Relaxed surfaces of CaRhSi3 (I4mm)

Miller indices refer to the conventional cell with roughly a = 4.2 Å, c = 9.8 Å. A slab's termination, or an adsorbate's site, needn't be the most stable one. Unless it was free, the lattice is the bulk crystal's, which may come from another functional.

A (103) slab (6 Ca, 6 Rh and 18 Si atoms), relaxed in PBEsol with the first 10 atoms held:
30
Lattice="4.1272 0 0 -2.0636 7.9303 0 0 0 29.2066" pbc="T T F"
Si 0 2.978 12.669
Si 0 0.435 12.795
Ca 0 6.198 13.388
Rh 2.064 3.677 13.543
Si 2.064 1.367 13.958
Si 2.064 7.686 15.248
Si 2.064 5.144 15.374
Ca 0 2.976 15.968
Rh 2.064 0.456 16.122
Si 0 6.075 16.538
Si 2.064 1.369 7.692
Si 0 6.884 7.652
Ca 2.064 4.688 8.255
Rh 0 2.159 8.419
Si 2.064 7.788 8.809
Si 0 6.205 10.125
Si 0 3.629 10.207
Ca 2.064 1.466 10.837
Rh 2.064 6.871 10.999
Si 2.064 4.552 11.368
Si 2.064 4.518 17.812
Si 2.064 1.947 17.929
Ca 2.064 7.722 18.451
Rh 0 5.21 18.747
Si 0 2.883 19.046
Si 2.064 1.37 20.369
Si 0 6.831 20.501
Ca 2.064 4.593 21.004
Rh 0 2.037 21.176
Si 2.064 7.689 21.713

A (112) slab (6 Ca, 6 Rh and 18 Si atoms), relaxed in PBEsol with the first 10 atoms held:
30
Lattice="5.7516 0 0 0 5.8367 0 0 0 28.7843" pbc="T T F"
Rh 0.059 0 12.54
Si 4.106 1.459 13.229
Si 4.106 4.378 13.229
Ca 1.313 2.918 13.278
Si 2.081 0 13.73
Rh 4.33 2.918 15.054
Si 2.625 1.459 15.744
Si 2.625 4.378 15.744
Ca 5.584 0 15.792
Si 0.6 2.918 16.245
Rh 3.025 0 7.564
Si 1.309 1.296 8.339
Ca 4.22 2.918 8.299
Si 1.309 4.541 8.339
Si 5.028 0 8.635
Rh 1.548 2.918 9.993
Si 5.585 1.453 10.708
Si 5.585 4.383 10.708
Ca 2.838 0 10.778
Si 3.556 2.918 11.21
Rh 2.797 0 17.579
Ca 4.104 2.918 18.205
Si 1.137 1.498 18.307
Si 1.137 4.339 18.307
Si 4.821 0 18.722
Rh 1.372 2.918 20.19
Si 5.414 1.332 20.747
Si 5.414 4.504 20.747
Ca 2.572 0 20.757
Si 3.533 2.918 21.116

A (100) slab (6 Ca, 6 Rh and 18 Si atoms), relaxed in PBEsol:
30
Lattice="4.1272 0 0 0 9.9125 0 0 0 25.3379" pbc="T T F"
Rh 0 3.499 7.541
Si 2.064 7.287 7.517
Si 2.064 2.402 7.623
Si 0 5.873 7.578
Ca 0 9.907 7.643
Si 2.064 0.944 9.641
Si 0 2.431 9.578
Ca 2.064 4.916 9.612
Si 0 7.326 9.628
Rh 2.064 8.484 9.557
Si 0 5.823 11.614
Si 2.064 7.331 11.601
Ca 0 0.03 11.659
Si 2.064 2.393 11.712
Rh 0 3.491 11.675
Si 0 7.349 13.626
Si 2.064 0.867 13.724
Si 0 2.375 13.737
Ca 2.064 4.986 13.679
Rh 2.064 8.448 13.663
Si 2.064 2.37 15.709
Si 0 5.9 15.697
Ca 0 9.872 15.726
Rh 0 3.528 15.781
Si 2.064 7.387 15.76
Ca 2.064 4.951 17.695
Si 0 7.358 17.715
Si 2.064 0.916 17.76
Si 0 2.331 17.821
Rh 2.064 8.455 17.797

A (101) slab (8 Ca, 8 Rh and 24 Si atoms), relaxed in PBEsol with the first 18 atoms held:
40
Lattice="5.7516 0 0 -2.7901 7.7048 0 0 0 30.2604" pbc="T T F"
Si 1.316 1.705 12.236
Si 2.797 5.557 12.236
Rh 3.021 3.26 12.666
Rh -1.25 7.113 12.666
Si -0.709 2.483 13.568
Si 0.772 6.336 13.568
Si 5.587 0.063 14.141
Si 1.316 3.916 14.141
Ca 2.794 1.137 15.13
Ca -1.477 4.989 15.13
Si -0.165 2.274 16.046
Si 1.316 6.127 16.046
Rh 1.54 3.83 16.476
Rh -2.731 7.682 16.476
Si 3.562 3.053 17.378
Si -0.709 6.905 17.378
Si 4.106 0.633 17.951
Si -0.165 4.485 17.951
Ca 5.697 0.024 7.755
Si 2.803 1.154 8.559
Si -1.587 4.995 8.571
Rh 0.154 6.545 8.833
Rh 4.503 2.711 8.874
Si 0.797 1.987 9.736
Si 2.151 5.724 9.73
Si 2.805 3.364 10.316
Si -1.49 7.184 10.341
Ca 4.288 0.569 11.318
Ca -0.001 4.415 11.341
Ca 1.308 1.72 18.866
Ca 2.801 5.542 18.879
Si 4.133 2.837 19.832
Si -0.145 6.689 19.775
Rh 4.346 0.543 20.29
Rh 0.063 4.4 20.308
Si 2.121 3.569 21.142
Si -2.108 7.479 21.102
Si 2.592 1.206 21.72
Si -1.68 5.083 21.777
Ca 1.219 6.163 22.449

A (104) slab (10 Ca, 10 Rh and 30 Si atoms), relaxed in PBEsol with the first 19 atoms held:
50
Lattice="4.1272 0 0 0 19.256 0 0 0 25.8586" pbc="T T F"
Si 2.064 0.241 10.913
Si 2.064 9.869 10.913
Ca 0 5.105 10.995
Si 0 15.192 11.759
Rh 0 10.446 11.872
Si 0 8.1 11.975
Si 0 17.728 11.975
Ca 2.064 12.964 12.057
Si 2.064 3.794 12.821
Rh 2.064 18.304 12.935
Si 2.064 6.331 13.037
Si 2.064 15.959 13.037
Ca 0 1.566 13.119
Si 0 11.653 13.884
Rh 0 6.907 13.997
Si 0 4.562 14.099
Si 0 14.19 14.099
Ca 2.064 9.425 14.182
Si 2.064 0.256 14.946
Si 0 3.083 7.482
Si 0 5.451 7.875
Ca 2.064 0.946 7.964
Si 2.064 10.904 8.567
Rh 2.064 6.122 8.727
Si 2.064 3.797 8.802
Ca 0 8.633 8.889
Si 2.064 13.293 8.931
Si 0 18.734 9.608
Si 0 11.639 9.827
Rh 0 13.972 9.78
Si 0 2.041 9.875
Ca 2.064 16.462 9.98
Si 2.064 7.325 10.709
Rh 2.064 2.575 10.842
Si 2.064 12.432 15.1
Rh 2.064 14.784 15.087
Si 2.064 2.824 15.204
Ca 0 17.326 15.156
Si 0 8.225 16.019
Rh 0 3.39 16.08
Si 0 1.057 16.232
Ca 2.064 5.948 16.194
Si 0 10.702 16.219
Si 2.064 16.133 17.048
Rh 2.064 11.268 17.087
Si 2.064 8.932 17.326
Ca 0 13.833 17.25
Si 2.064 18.613 17.285
Rh 0 19.129 18.206
Si 0 16.833 18.349

A (102) slab (14 Ca, 14 Rh and 42 Si atoms), relaxed in PBEsol with the first 24 atoms held:
70
Lattice="8.2543 0 0 0 12.8993 0 0 0 26.1817" pbc="T T F"
Si 2.064 9.626 11.313
Si 6.191 9.626 11.313
Rh 0 0.053 11.398
Rh 4.127 0.053 11.398
Si 0 4.322 12.267
Si 4.127 4.322 12.267
Ca 0 7.62 12.329
Ca 4.127 7.62 12.329
Si 0 10.771 12.267
Si 4.127 10.771 12.267
Si 0 1.856 12.899
Si 4.127 1.856 12.899
Rh 2.064 5.182 12.984
Rh 6.191 5.182 12.984
Si 2.064 3.001 13.853
Si 6.191 3.001 13.853
Si 2.064 9.451 13.853
Si 6.191 9.451 13.853
Ca 2.064 12.749 13.914
Ca 6.191 12.749 13.914
Si 2.064 6.985 14.485
Si 6.191 6.985 14.485
Rh 0 10.311 14.569
Rh 4.127 10.311 14.569
Si 6.188 1.658 7.679
Si 2.062 1.815 7.732
Ca 2.06 5.04 7.794
Rh 4.162 2.676 8.248
Rh 8.216 2.675 8.248
Si 6.195 12.217 8.156
Si 2.066 12.328 8.19
Si 4.154 0.512 9.075
Si 8.228 0.512 9.076
Si 4.139 6.933 9.219
Si 8.244 6.928 9.219
Ca 0.012 10.243 9.192
Ca 4.117 10.244 9.193
Si 4.191 4.499 9.694
Si 8.187 4.494 9.701
Rh 2.064 7.818 9.818
Rh 6.192 7.828 9.85
Si 2.065 5.644 10.687
Si 6.189 5.644 10.664
Si 2.064 12.113 10.722
Si 6.19 12.117 10.693
Ca 2.067 2.523 10.76
Ca 6.187 2.507 10.774
Si 4.127 1.677 15.401
Ca 0.002 4.947 15.387
Ca 4.126 4.967 15.401
Si 0.001 8.106 15.393
Si 4.128 8.108 15.408
Si 0.001 1.681 15.464
Si 0.001 12.173 16.077
Si 4.126 12.18 16.059
Rh 2.068 2.521 16.176
Rh 6.188 2.52 16.173
Si 2.073 0.321 17.044
Si 6.182 0.32 17.046
Si 2.067 6.853 16.984
Si 6.188 6.851 16.983
Ca 2.068 10.085 16.962
Ca 6.187 10.085 16.964
Si 2.029 4.438 17.58
Si 6.228 4.436 17.579
Rh -0.001 7.67 17.645
Rh 4.129 7.652 17.664
Ca 4.129 2.365 18.375
Si 0.001 5.514 18.549
Si 4.128 5.498 18.603

A (301) slab (16 Ca, 16 Rh and 48 Si atoms), relaxed in PBEsol with the first 30 atoms held:
80
Lattice="8.2543 0 0 -2.0636 15.0113 0 0 0 25.9213" pbc="T T F"
Si 2.064 10.422 11.039
Si 6.191 10.422 11.039
Si 0 11.898 11.244
Si 4.127 11.898 11.244
Ca 2.064 14.448 11.598
Ca 6.191 14.448 11.598
Si 2.064 1.796 11.925
Si 6.191 1.796 11.925
Rh 0 2.905 12.079
Rh 4.127 2.905 12.079
Si 0 5.229 12.402
Si 4.127 5.229 12.402
Si 2.064 6.705 12.607
Si 6.191 6.705 12.607
Ca 0 9.255 12.961
Ca 4.127 9.255 12.961
Si 2.064 11.615 13.288
Si 6.191 11.615 13.288
Rh 0 12.723 13.442
Rh 4.127 12.723 13.442
Si 2.064 0.036 13.765
Si 6.191 0.036 13.765
Si 0 1.512 13.969
Si 4.127 1.512 13.969
Ca 2.064 4.062 14.323
Ca 6.191 4.062 14.323
Si 0 6.422 14.651
Si 4.127 6.422 14.651
Rh 2.064 7.53 14.805
Rh 6.191 7.53 14.805
Ca -0.001 0.021 7.754
Si 2.085 2.383 8.021
Si 6.169 2.388 8.024
Rh 0 3.433 8.04
Rh 4.126 3.495 8.047
Si -0.005 5.783 8.4
Si 4.132 5.831 8.414
Si 2.05 7.215 8.505
Si 6.205 7.218 8.499
Ca 0.001 9.771 8.961
Ca 4.126 9.763 8.967
Si 2.065 12.141 9.269
Si 6.191 12.175 9.268
Rh 0.008 13.244 9.348
Rh 4.12 13.245 9.349
Si 2.136 0.561 9.68
Si 6.116 0.562 9.678
Si 0.002 2.063 9.903
Si 4.126 2.075 9.872
Ca 2.065 4.588 10.283
Ca 6.19 4.595 10.289
Si -0.002 6.959 10.614
Si 4.13 6.973 10.63
Rh 2.06 8.092 10.71
Rh 6.195 8.096 10.709
Si 2.064 9.881 15.078
Si 6.19 9.876 15.086
Si -0.004 11.353 15.347
Si 4.131 11.356 15.345
Ca 2.052 13.839 15.622
Ca 6.203 13.839 15.622
Si 6.19 1.216 15.925
Si 2.062 1.244 15.976
Rh -0.003 2.37 16.169
Rh 4.128 2.37 16.167
Si 0.034 4.74 16.471
Si 4.089 4.74 16.47
Si 2.061 6.136 16.734
Si 6.19 6.132 16.761
Ca 0.001 8.689 16.931
Ca 4.125 8.689 16.933
Si 2.061 11.074 17.273
Si 6.193 11.072 17.274
Rh 0.001 12.141 17.509
Rh 4.127 12.135 17.508
Si 4.127 14.496 17.744
Si 0 14.504 17.778
Si -0.013 0.889 18.011
Si 4.14 0.889 18.011
Ca 6.188 3.296 18.168

A (213) slab (7 Ca, 7 Rh and 21 Si atoms), relaxed in PBEsol with the first 13 atoms held:
35
Lattice="5.7516 0 0 1.4808 9.109 0 0 0 25.9286" pbc="T T F"
Rh 3.021 5.119 10.829
Si 1.316 3.526 11.089
Si 1.316 6.331 11.894
Si 5.042 4.79 11.973
Ca 4.274 7.72 12.344
Rh 1.54 1.62 12.44
Si 5.587 0.027 12.7
Si 5.587 2.832 13.506
Si 3.562 1.291 13.585
Ca 2.794 4.221 13.955
Rh 1.54 7.229 14.052
Si 5.587 5.637 14.312
Si 5.587 8.442 15.117
Ca 5.706 0.128 7.719
Rh 4.522 2.988 7.683
Si 2.813 1.486 8.03
Si 0.789 2.732 8.71
Si 2.801 4.061 8.74
Ca 5.696 5.588 9.178
Rh 4.505 8.619 9.207
Si 2.782 7.101 9.556
Si 1.327 0.704 10.295
Si 6.488 8.28 10.367
Ca 4.314 2.099 10.75
Si 3.551 6.871 15.161
Ca 1.305 0.729 15.395
Rh 5.795 3.758 15.715
Si 4.16 2.068 15.937
Si 2.101 3.339 16.812
Si 4.11 5.034 16.78
Ca 1.301 6.303 17.133
Rh 4.388 0.122 17.283
Si 4.171 7.551 17.444
Si 2.63 1.406 18.152
Si 2.281 9.002 18.169

A (110) slab (10 Ca, 10 Rh and 30 Si atoms), relaxed in PBEsol:
50
Lattice="5.8367 0 0 0 9.9125 0 0 0 29.6117" pbc="T T F"
Si 1.189 7.476 7.75
Si 4.648 7.476 7.75
Rh 2.918 6.356 8.873
Rh 0 1.54 9.025
Ca 0 4.913 9.011
Si 0 9.155 8.979
Ca 2.918 9.904 8.986
Si 2.918 4.034 9.086
Si 1.478 2.578 10.413
Si 4.358 2.578 10.413
Si 1.464 7.502 10.392
Si 4.372 7.502 10.392
Ca 0 0.008 11.877
Rh 2.918 1.427 11.876
Si 0 4.083 11.877
Ca 2.918 5.001 11.947
Rh 0 6.414 11.872
Si 2.918 8.987 11.865
Si 1.465 2.577 13.322
Si 4.372 2.577 13.322
Si 1.443 7.522 13.358
Si 4.394 7.522 13.358
Rh 0 1.463 14.785
Si 2.918 4.064 14.802
Ca 0 4.937 14.813
Rh 2.918 6.419 14.827
Si 0 9.02 14.81
Ca 2.918 9.894 14.798
Si 1.475 2.565 16.254
Si 4.361 2.565 16.254
Si 1.453 7.533 16.289
Si 4.383 7.533 16.289
Ca 0 0.045 17.665
Rh 2.918 1.458 17.74
Si 0 4.03 17.746
Ca 2.918 4.965 17.734
Rh 0 6.383 17.736
Si 2.918 9.039 17.735
Si 1.454 2.546 19.22
Si 4.383 2.546 19.22
Si 1.44 7.534 19.199
Si 4.397 7.534 19.199
Si 0 8.99 20.526
Si 2.918 4.199 20.633
Ca 0 4.947 20.626
Rh 2.918 6.497 20.587
Ca 2.918 9.869 20.601
Rh 0 1.4 20.738
Si 1.73 2.52 21.861
Si 4.107 2.52 21.861

A (301) slab (8 Ca, 8 Rh and 24 Si atoms), relaxed in PBEsol with the first 16 atoms held:
40
Lattice="4.1272 0 0 -2.0636 15.0113 0 0 0 25.5674" pbc="T T F"
Rh 2.064 8.098 10.717
Si 2.064 10.422 11.039
Si 0 11.898 11.244
Ca 2.064 14.448 11.598
Si 2.064 1.796 11.925
Rh 0 2.905 12.079
Si 0 5.229 12.402
Si 2.064 6.705 12.607
Ca 0 9.255 12.961
Si 2.064 11.615 13.288
Rh 0 12.723 13.442
Si 2.064 0.036 13.765
Si 0 1.512 13.969
Ca 2.064 4.062 14.323
Si 0 6.422 14.651
Rh 2.064 7.53 14.805
Ca 0 0.015 7.758
Si 2.064 2.371 7.94
Rh 0 3.465 8.034
Si 0.001 5.815 8.393
Si 2.064 7.222 8.511
Ca 0 9.788 8.977
Si 2.063 12.172 9.259
Rh 0 13.286 9.359
Si 2.063 0.592 9.737
Si 0 2.101 9.884
Ca 2.064 4.593 10.273
Si 0 6.967 10.619
Si 2.063 9.879 15.082
Si 0 11.344 15.341
Ca 2.063 13.815 15.596
Si 2.063 1.24 15.956
Rh -0.001 2.371 16.165
Si -0.002 4.737 16.497
Si 2.061 6.119 16.722
Ca -0.001 8.681 16.947
Si 2.063 11.058 17.29
Rh 0 12.137 17.495
Si 0 14.494 17.742
Si 0.001 0.884 17.952

A (215) slab (8 Ca, 8 Rh and 24 Si atoms), relaxed in PBEsol with the first 17 atoms held:
40
Lattice="8.1944 0 0 -2.9977 7.6264 0 0 0 25.1517" pbc="T T F"
Si 0.542 5.215 10.547
Ca 4.039 0.598 10.615
Si 3.002 5.771 10.887
Si 7.039 0.787 11.563
Rh 1.081 1.497 11.65
Si 5.618 2.872 11.898
Ca -2.076 5.882 11.966
Si -0.116 3.429 12.238
Si 0.924 6.071 12.914
Rh 3.16 6.781 13.001
Si 2.5 0.53 13.249
Ca 3 3.539 13.317
Si 4.961 1.087 13.589
Si 6 3.729 14.264
Rh 0.042 4.439 14.352
Si 4.579 5.814 14.6
Ca -0.118 1.197 14.668
Si 2.952 0.234 7.691
Rh 5.159 0.868 7.669
Si 1.598 2.253 7.8
Ca 2.029 5.298 7.999
Si 3.913 2.691 8.275
Si 5.071 5.637 8.945
Rh -0.877 6.173 9.005
Ca -1.068 2.945 9.249
Si 3.652 7.586 9.156
Si 0.882 0.47 9.521
Si 2.014 3.067 10.188
Rh 4.24 3.869 10.275
Si -1.176 6.379 14.899
Si 2.883 1.362 15.648
Rh 5.116 2.11 15.76
Si 1.48 3.432 15.985
Ca 1.941 6.517 15.955
Si 3.927 4.112 16.321
Si 4.931 6.508 16.961
Rh -1.077 7.331 16.973
Si 6.699 1.055 17.189
Ca -1.222 4.083 17.247
Si 0.802 1.674 17.585

A (105) slab (6 Ca, 6 Rh and 18 Si atoms), relaxed in PBEsol with the first 14 atoms held:
30
Lattice="4.1272 0 0 -2.0636 11.4466 0 0 0 25.4143" pbc="T T F"
Si 0 10.906 10.641
Rh 2.064 1.804 10.756
Si 2.064 6.54 11.084
Ca 0 4.294 11.174
Si 2.064 9.045 11.534
Si 0 7.185 12.428
Rh 0 9.53 12.543
Si 2.064 2.82 12.871
Ca 0 0.574 12.961
Si 2.064 5.325 13.321
Si 0 3.465 14.215
Rh 0 5.81 14.33
Ca 2.064 8.3 14.748
Si 0 10.546 14.658
Si 0 2.611 7.46
Ca 2.064 0.437 7.76
Si 0 4.929 8.086
Si 2.064 3.202 8.841
Rh 2.064 5.521 8.999
Si 2.064 10.273 9.265
Ca 0 7.975 9.426
Si 0 1.357 9.751
Si 2.064 1.622 15.15
Si 2.064 11.209 16.027
Rh 0 2.104 16.07
Ca 2.064 4.635 16.424
Si 0 6.929 16.446
Si 0 9.386 16.898
Si 2.064 7.498 17.821
Rh 2.064 9.805 17.86
